Relaxed crystal structures

ZrSi (Pnma), relaxed in r2SCAN:
{"group": "Pnma", "cell": {"a": 7.006, "b": 3.794, "c": 5.317}, "sites": [["Zr", "4c", 0.1755, 0.25, 0.1249], ["Si", "4c", 0.0427, 0.25, 0.637]]}

ZrNbSi (P4/nmm), relaxed in r2SCAN:
{"group": "P4/nmm", "origin": 2, "cell": {"a": 3.821, "c": 7.47}, "sites": [["Zr", "2c", 0.25, 0.25, 0.3627], ["Nb", "2a", 0.75, 0.25, 0], ["Si", "2c", 0.25, 0.25, 0.7394]]}

Zr2NbSi2 (P4/mbm), relaxed in r2SCAN:
{"group": "P4/mbm", "cell": {"a": 6.882, "c": 3.748}, "sites": [["Nb", "2a", 0, 0, 0], ["Zr", "4h", 0.1756, 0.6756, 0.5], ["Si", "4g", 0.3756, 0.8756, 0]]}

HfZr11Si6 (Fmm2), relaxed in r2SCAN:
{"group": "Fmm2", "cell": {"a": 9.358, "b": 15.861, "c": 9.374}, "sites": [["Hf", "4a", 0, 0, 0.158], ["Zr", "4a", 0, 0, 0.842], ["Zr", "8d", 0.1576, 0, 0.4997], ["Zr", "8c", 0, 0.1665, 0.6575], ["Zr", "8c", 0, 0.1666, 0.3427], ["Zr", "16e", 0.1572, 0.166, 0.0002], ["Si", "16e", 0.2494, 0.0831, 0.2498], ["Si", "8b", 0.25, 0.25, 0.25]]}

ZrVSi (Pnma), relaxed in r2SCAN:
{"group": "Pnma", "cell": {"a": 6.804, "b": 3.554, "c": 8.126}, "sites": [["Zr", "4c", 0.0471, 0.25, 0.1673], ["V", "4c", 0.1232, 0.25, 0.5574], ["Si", "4c", 0.2568, 0.25, 0.864]]}
